Relaxed point defects in SrCN2 (Pnnm)

Each is one defect in a periodic cell, named by the atoms that it adds and removes. Nearby atoms may have rearranged, and its site needn't be the most stable one. Unless it was free, the lattice is the bulk crystal's, which may come from another functional.

One N vacancy (C16N31Sr16, charge +1), loosely relaxed in r2SCAN:
63
Lattice="-10.5955 0 0 -5.2978 -6.2282 7.901 -5.2978 6.2282 7.901" pbc="T T T"
N -9.014 -0.611 1.92
C -7.977 0.06 1.942
N -3.717 -0.686 1.98
C -2.68 -0.018 1.985
N -6.939 0.731 1.966
N -1.642 0.656 1.986
N -11.637 -2.435 3.916
Sr -10.598 0.011 3.944
Sr -5.317 0.004 3.949
N -9.57 2.454 3.91
C -5.307 -3.1 3.986
N -6.345 -2.431 3.98
N -4.27 2.452 3.975
C -5.307 3.122 3.981
Sr -7.986 -3.164 5.863
Sr -13.205 -3.036 5.863
N -8.979 -0.713 5.932
N -14.274 -0.645 5.914
C -13.238 0.03 5.915
N -12.2 0.698 5.919
Sr -13.235 3.15 5.934
Sr -7.98 3.087 5.942
C -7.942 -0.042 5.951
N -6.905 0.629 5.968
Sr -10.608 -6.211 7.907
N -9.552 -3.744 7.9
C -15.53 -3.237 7.903
C -10.611 -3.108 7.9
N -6.003 -2.746 7.9
N -11.67 -2.471 7.9
Sr -10.607 -0.01 7.91
Sr -15.815 0.065 7.908
N -9.588 2.428 7.902
N -14.851 2.473 7.9
C -10.609 3.122 7.902
C -5.312 3.111 7.901
N -11.631 3.816 7.901
N -6.368 3.75 7.902
Sr -5.424 6.138 7.905
N -6.905 0.631 9.833
Sr -7.979 -3.164 9.932
Sr -13.192 -3.039 9.941
N -8.98 -0.712 9.87
N -14.273 -0.645 9.883
C -13.237 0.031 9.883
C -7.942 -0.041 9.851
N -12.201 0.7 9.879
Sr -7.984 3.094 9.855
Sr -13.234 3.158 9.866
C -15.906 -3.105 11.82
N -16.944 -2.437 11.825
Sr -15.917 0.012 11.843
Sr -10.597 0.007 11.848
N -14.861 2.453 11.828
C -15.897 3.123 11.822
N -11.642 -2.436 11.889
N -9.566 2.459 11.896
N -14.312 -0.684 13.825
C -13.275 -0.016 13.82
N -17.536 0.733 13.836
N -12.237 0.658 13.819
N -19.61 -0.611 13.883
C -18.573 0.061 13.86

One N vacancy (C16N31Sr16, charge -1), relaxed in r2SCAN:
63
Lattice="-10.5955 0 0 -5.2978 -6.2282 7.901 -5.2978 6.2282 7.901" pbc="T T T"
N -9.04 -0.621 1.936
C -8.001 0.047 1.944
N -3.747 -0.723 1.967
C -2.713 -0.051 2.03
N -6.954 0.704 1.962
N -1.678 0.618 2.091
C -5.308 -3.099 3.938
N -6.333 -2.409 3.948
Sr -5.331 0.053 3.917
N -4.255 2.491 3.869
C -10.609 -3.1 4.035
N -11.669 -2.466 4.026
Sr -10.589 -0.026 3.963
N -9.584 2.433 3.961
C -10.609 3.123 3.966
N -14.247 -0.574 5.777
C -13.207 0.082 5.846
N -8.978 -0.693 5.948
N -12.166 0.743 5.921
Sr -13.302 3.147 5.927
Sr -7.908 3.097 5.925
Sr -13.387 -3.061 6.02
Sr -7.848 -3.139 5.994
C -7.93 -0.037 5.959
N -6.883 0.618 5.963
Sr -10.64 -6.215 7.902
Sr -5.421 -5.888 7.901
N -9.556 -3.771 7.901
C -15.343 -3.082 7.897
C -10.597 -3.105 7.9
N -6.017 -3.054 7.897
N -11.637 -2.441 7.9
Sr -15.802 -0.323 7.909
Sr -10.603 0.014 7.91
N -14.883 2.402 7.9
N -9.565 2.46 7.902
C -10.607 3.123 7.902
C -5.307 3.104 7.901
N -11.649 3.785 7.902
N -6.324 3.81 7.902
Sr -13.378 -3.06 9.785
Sr -7.84 -3.137 9.808
C -7.931 -0.037 9.841
N -6.885 0.619 9.836
N -8.979 -0.693 9.852
N -12.165 0.745 9.878
Sr -13.302 3.147 9.875
Sr -7.912 3.097 9.871
N -14.246 -0.574 10.022
C -13.206 0.082 9.953
C -10.613 -3.102 11.77
N -11.673 -2.468 11.778
Sr -10.587 -0.031 11.832
N -9.581 2.439 11.843
N -16.932 -2.415 11.857
Sr -15.93 0.055 11.879
N -14.846 2.493 11.936
N -12.274 0.62 13.715
N -14.342 -0.721 13.839
C -13.308 -0.049 13.776
N -17.55 0.706 13.841
N -19.636 -0.619 13.868
C -18.597 0.049 13.86

One N vacancy (C16N31Sr16, charge -3), loosely relaxed in r2SCAN:
63
Lattice="-10.5955 0 0 -5.2978 -6.2282 7.901 -5.2978 6.2282 7.901" pbc="T T T"
N -9.061 -0.624 1.888
C -8.02 0.041 1.939
N -3.797 -0.785 1.982
C -2.771 -0.1 1.999
N -1.739 0.567 2.019
N -6.964 0.679 2.011
N -6.334 -2.405 3.778
Sr -10.599 0.015 3.894
N -4.207 2.448 3.853
C -10.67 -3.063 4.015
Sr -5.355 0.055 3.955
N -11.72 -2.415 4.064
C -10.591 3.139 4.124
N -9.583 2.434 4.205
N -14.236 -0.568 5.81
Sr -7.766 -3.145 5.942
N -8.991 -0.676 5.861
C -7.937 -0.034 5.927
C -13.202 0.095 5.853
N -12.169 0.77 5.897
Sr -13.325 3.177 5.89
N -6.89 0.62 5.981
Sr -7.865 3.088 5.981
Sr -13.665 -3.09 6.179
N -5.941 -3.062 7.427
Sr -10.584 -0.04 7.842
Sr -10.666 -6.151 7.935
Sr -5.398 -5.673 7.856
N -9.521 -3.751 7.918
C -10.577 -3.106 7.915
N -11.635 -2.465 7.909
Sr -15.813 -0.493 7.924
N -14.859 2.42 7.86
N -9.579 2.445 7.944
C -15.903 3.079 7.93
C -10.608 3.127 7.909
N -11.638 3.807 7.876
N -6.348 3.741 7.999
C -15.446 -3.081 8.306
Sr -7.404 -3.101 9.628
N -8.97 -0.728 9.798
C -7.925 -0.075 9.832
N -12.064 0.819 9.812
Sr -13.341 3.162 9.835
Sr -13.528 -3.046 9.864
N -6.865 0.561 9.862
Sr -7.921 3.049 9.946
C -13.115 0.177 9.951
N -14.163 -0.441 10.09
C -10.557 -3.136 11.799
Sr -10.583 -0.075 11.792
N -9.626 2.392 11.828
C -10.632 3.107 11.759
N -11.612 -2.492 11.861
Sr -15.911 0.061 11.885
N -14.917 2.516 11.854
N -16.905 -2.386 11.981
N -12.311 0.537 13.604
N -19.639 -0.559 13.839
C -13.351 -0.098 13.753
N -14.393 -0.749 13.897
C -18.588 0.092 13.85
N -17.544 0.749 13.853

One N vacancy (C16N31Sr16, charge -2, atomic moments summing to 0.5 μB), relaxed in r2SCAN:
63
Lattice="-10.5955 0 0 -5.2978 -6.2282 7.901 -5.2978 6.2282 7.901" pbc="T T T"
N -9.057 -0.624 1.906
C -8.018 0.045 1.935
N -3.771 -0.746 1.971
C -2.741 -0.068 2.012
N -6.966 0.692 1.982
N -1.707 0.6 2.053
N -4.204 2.483 3.825
N -6.336 -2.402 3.861
Sr -10.595 -0.001 3.928
Sr -5.344 0.068 3.93
C -10.651 -3.077 4.018
N -11.707 -2.436 4.052
N -9.581 2.441 4.101
C -10.594 3.141 4.052
N -14.255 -0.578 5.802
N -8.988 -0.672 5.904
C -7.934 -0.027 5.946
C -13.217 0.082 5.854
N -12.179 0.75 5.911
Sr -13.313 3.163 5.897
Sr -7.833 -3.136 5.974
N -6.888 0.629 5.975
Sr -7.88 3.105 5.955
Sr -13.483 -3.068 6.091
N -6.027 -3.056 7.618
Sr -10.66 -6.188 7.923
Sr -5.415 -5.756 7.878
N -9.549 -3.764 7.924
C -10.592 -3.101 7.916
N -11.636 -2.44 7.905
Sr -15.817 -0.43 7.924
Sr -10.586 -0.003 7.869
N -14.875 2.415 7.871
N -9.569 2.458 7.926
C -10.608 3.127 7.904
C -5.308 3.101 7.915
N -11.647 3.794 7.882
N -6.334 3.79 7.958
C -15.393 -3.086 8.155
Sr -7.652 -3.119 9.725
Sr -13.469 -3.052 9.807
N -8.972 -0.714 9.821
C -7.927 -0.055 9.835
N -12.106 0.785 9.841
Sr -13.329 3.16 9.843
N -6.877 0.595 9.853
Sr -7.92 3.082 9.909
C -13.157 0.139 9.952
N -14.206 -0.489 10.061
C -10.564 -3.113 11.77
N -11.625 -2.483 11.829
Sr -10.578 -0.055 11.802
C -10.622 3.122 11.805
N -16.912 -2.388 11.906
Sr -15.923 0.06 11.884
N -9.605 2.42 11.855
N -14.893 2.51 11.874
N -12.293 0.575 13.643
C -13.334 -0.071 13.759
N -17.549 0.733 13.846
N -14.376 -0.727 13.873
N -19.637 -0.59 13.853
C -18.594 0.073 13.855

One N vacancy (C16N31Sr16, atomic moments summing to 0.4 μB), loosely relaxed in r2SCAN:
63
Lattice="-10.5955 0 0 -5.2978 -6.2282 7.901 -5.2978 6.2282 7.901" pbc="T T T"
N -9.029 -0.627 1.927
C -7.994 0.049 1.939
N -3.738 -0.709 1.97
C -2.7 -0.042 2.011
N -1.66 0.623 2.047
N -6.959 0.723 1.955
Sr -5.337 0.034 3.922
N -9.579 2.441 3.944
N -4.266 2.477 3.908
C -10.611 -3.103 4.001
C -5.309 -3.101 3.954
N -11.663 -2.456 3.998
N -6.341 -2.421 3.959
Sr -10.587 -0.016 3.958
N -14.253 -0.589 5.816
Sr -7.908 -3.16 5.934
Sr -13.325 -3.041 5.943
C -13.21 0.069 5.865
N -12.168 0.729 5.92
Sr -13.277 3.142 5.935
Sr -7.932 3.094 5.93
N -8.965 -0.706 5.952
C -7.924 -0.039 5.966
N -6.883 0.625 5.979
Sr -10.622 -6.208 7.909
Sr -5.421 -6.097 7.905
N -9.561 -3.757 7.901
C -15.415 -3.082 7.898
C -10.609 -3.103 7.901
N -6.04 -2.946 7.898
N -11.657 -2.45 7.9
Sr -15.785 -0.152 7.909
Sr -10.601 -0.002 7.909
N -14.883 2.402 7.9
N -9.57 2.451 7.901
C -10.608 3.122 7.901
C -5.305 3.105 7.901
N -11.646 3.791 7.901
N -6.32 3.812 7.901
C -7.925 -0.038 9.837
N -6.884 0.626 9.823
Sr -7.9 -3.16 9.863
Sr -13.316 -3.046 9.86
N -8.966 -0.705 9.852
C -13.21 0.069 9.935
N -12.168 0.73 9.88
Sr -13.279 3.147 9.869
Sr -7.936 3.1 9.865
N -14.252 -0.589 9.983
C -10.616 -3.104 11.804
N -11.668 -2.457 11.806
N -16.939 -2.427 11.846
Sr -10.585 -0.021 11.833
C -15.908 -3.107 11.85
Sr -15.935 0.041 11.867
N -9.575 2.447 11.86
N -14.856 2.478 11.899
N -14.334 -0.706 13.835
C -13.296 -0.04 13.793
N -12.256 0.625 13.757
N -17.556 0.724 13.846
N -19.626 -0.625 13.876
C -18.592 0.05 13.863
